Relaxed surfaces of GaAsO4 (P3121)

Miller indices refer to the conventional cell with roughly a = 5.0 Å, c = 11.4 Å. A slab's termination, or an adsorbate's site, needn't be the most stable one. Unless it was free, the lattice is the bulk crystal's, which may come from another functional.

A (10-11) slab (18 As, 18 Ga and 72 O atoms), relaxed in r2SCAN+rVV10 with the first 38 atoms held:
108
Lattice="9.8578 0 0 2.4645 12.1583 0 0 0 25.9305" pbc="T T F"
Ga 4.668 5.608 10.967
Ga 9.597 5.608 10.967
Ga 1.362 1.384 11.422
Ga 6.291 1.384 11.422
O 3.088 1.979 11.405
O 8.017 1.979 11.405
O 5.687 6.858 11.847
O 10.616 6.858 11.847
O 3.652 11.78 11.908
O 8.58 11.78 11.908
O 3.611 4.607 12.068
O 8.54 4.607 12.068
O 5.623 9.783 12.21
O 10.552 9.783 12.21
As 3.834 2.998 12.522
As 8.763 2.998 12.522
O 0.52 2.528 12.586
O 5.449 2.528 12.586
As 4.653 10.938 12.965
As 9.582 10.938 12.965
O 2.984 7.189 13.344
O 7.913 7.189 13.344
As 1.37 6.719 13.408
As 6.299 6.719 13.408
O 5.623 12.092 13.721
O 10.552 12.092 13.721
O 1.147 5.11 13.863
O 6.076 5.11 13.863
O 3.652 10.095 14.022
O 8.58 10.095 14.022
O 3.222 2.859 14.083
O 8.151 2.859 14.083
O 5.553 7.738 14.526
O 10.482 7.738 14.526
Ga 3.827 8.333 14.509
Ga 8.756 8.333 14.509
Ga 2.204 4.109 14.964
Ga 7.133 4.109 14.964
O 5.994 3.513 7.619
O 0.877 3.364 7.668
O 1.439 5.964 7.748
O 9.204 8.047 7.708
O 8.747 1.117 7.877
O 3.761 1.356 8.003
Ga 11.054 7.728 8.026
O 2.872 8.44 7.995
O 6.613 6.255 8.119
O 8.067 11.266 8.067
O 3.403 11.213 8.325
Ga 9.27 2.722 8.563
Ga 4.607 2.873 8.632
As 1.685 4.526 8.575
As 6.685 4.722 8.611
As 4.646 0.151 8.832
O 3.297 4.17 8.788
As 9.676 0.074 8.869
O 8.237 4.106 9.082
O 5.379 8.745 9.231
As 8.789 8.17 9.367
As 3.792 8.266 9.418
O 10.497 8.472 9.732
O 0.463 1.491 9.799
O 5.514 1.476 9.755
O 3.616 6.653 9.878
O 11.001 11.522 9.932
O 5.677 4.356 10.033
O 6.077 11.647 10.028
O 0.966 4.525 10.117
O 8.454 6.689 10.062
O 7.95 9.341 10.188
Ga 6.184 9.879 10.435
Ga 11.364 9.892 10.613
O 3.18 9.218 10.684
O 0.711 0.444 15.288
Ga 11.364 11.9 15.328
Ga 6.179 12.057 15.482
O 5.488 0.397 15.705
O 8.359 5.204 15.807
O 6.03 3.022 15.902
O 3.191 5.364 15.912
O 10.955 10.229 15.894
O 6.078 10.305 15.94
O 1.113 3.054 16.006
O 7.878 8.24 16.149
O 8.052 1.182 16.213
O 3.025 8.227 16.16
As 1.311 1.458 16.51
As 6.351 1.523 16.562
O 2.911 1.016 16.694
O 5.77 5.604 16.819
As 2.159 9.542 17.06
As 7.167 9.648 17.078
O 10.681 5.524 17.183
As 4.227 4.998 17.32
Ga 2.134 6.817 17.303
Ga 6.809 6.992 17.335
As 9.06 5.177 17.359
O 3.103 10.674 17.712
O 4.143 3.466 17.81
O 8.237 10.631 17.768
Ga 8.594 1.955 17.919
O 11.163 8.357 17.935
O 0.438 1.316 17.962
O 6.21 8.567 18.009
O 6.744 1.631 18.226
O 8.783 3.732 18.161
O 3.54 6.213 18.311
O 8.249 6.338 18.264

A (01-12) slab (18 As, 18 Ga and 72 O atoms), relaxed in r2SCAN+rVV10 with the first 36 atoms held:
108
Lattice="4.9289 0 0 0 14.2297 0 0 0 34.9722" pbc="T T F"
O 3.611 13.366 14.342
O 1.187 6.203 14.5
O 0.758 0.94 15.199
O 3.158 7.898 15.212
Ga 3.827 3.977 15.39
As 1.37 11.099 15.4
O 2.984 2.38 15.726
O 0.624 9.609 15.657
As 2.189 6.64 15.779
O 2.984 10.9 15.831
Ga 4.668 13.755 15.779
O 0.624 3.671 15.9
As 1.37 2.18 16.157
Ga 3.827 9.303 16.167
O 3.158 5.381 16.345
O 0.758 12.34 16.358
O 1.187 7.077 17.058
O 3.611 14.143 17.215
O 1.147 1.697 17.757
O 3.652 8.764 17.915
O 3.222 3.501 18.614
O 0.694 10.459 18.627
Ga 1.362 6.538 18.805
As 3.834 13.66 18.815
O 0.52 4.941 19.141
O 3.088 12.17 19.072
Ga 2.204 2.086 19.194
As 4.653 9.201 19.194
O 0.52 13.461 19.246
O 3.088 6.232 19.315
As 3.834 4.741 19.572
Ga 1.362 11.864 19.582
O 3.222 0.671 19.773
O 0.694 7.942 19.76
O 3.652 9.638 20.473
O 1.147 2.474 20.63
O 1.592 0.569 7.683
O 0.618 7.205 7.878
O 3.137 2.812 8.321
O 0.703 10.049 8.435
As 2.23 1.472 8.849
O 2.981 5.803 8.839
O 0.598 4.615 9.011
As 1.339 6.116 8.987
O 2.851 11.62 9.05
Ga 0.212 8.461 9.219
Ga 3.768 4.173 9.302
As 1.251 11.273 9.433
O 0.461 12.749 9.41
Ga 3.648 13.078 9.781
O 3.332 0.581 9.89
O 1.158 2.039 10.091
O 1.14 7.21 10.311
O 3.774 8.899 10.38
O 1.133 10.656 11.01
O 3.516 3.758 11.087
O 3.155 12.699 11.744
Ga 1.29 1.501 11.8
O 0.723 5.241 11.896
As 3.906 8.523 12.041
O 0.391 14.125 12.197
As 4.552 4.072 12.372
O 3.148 7.057 12.352
Ga 2.196 11.168 12.389
O 0.538 8.374 12.642
O 2.881 1.161 12.669
Ga 1.378 6.729 12.719
As 3.76 13.984 12.788
O 0.487 2.721 12.893
O 3.308 9.843 12.909
O 3.571 4.515 13.663
O 1.174 11.639 13.807
O 3.639 4.202 21.166
O 1.107 11.326 21.309
O 0.844 5.998 22.063
O 2.952 13.119 22.08
As 1.296 1.856 22.184
O 0.416 0.449 22.304
O 3.002 7.467 22.33
Ga 3.843 9.111 22.253
Ga 4.66 4.673 22.583
O 0.684 8.784 22.621
As 2.087 11.769 22.6
O 2.855 1.715 22.775
As 1.441 7.318 22.931
O 3.188 10.599 23.076
Ga 3.755 0.11 23.172
O 0.69 3.142 23.229
O 1.051 12.083 23.885
O 3.597 5.185 23.962
O 1.31 6.942 24.592
O 3.604 8.631 24.661
O 3.623 13.802 24.881
O 0.868 1.03 25.083
Ga 1.184 2.762 25.192
As 3.715 4.567 25.539
O 2.926 3.091 25.562
Ga 1.303 11.667 25.67
Ga 2.676 7.379 25.753
O 0.386 4.22 25.922
As 3.803 9.724 25.986
O 3.063 11.226 25.961
As 4.694 0.139 26.123
O 0.517 10.037 26.134
O 3.168 5.792 26.538
O 0.672 13.028 26.651
O 3.082 8.635 27.094
O 4.057 1.042 27.289
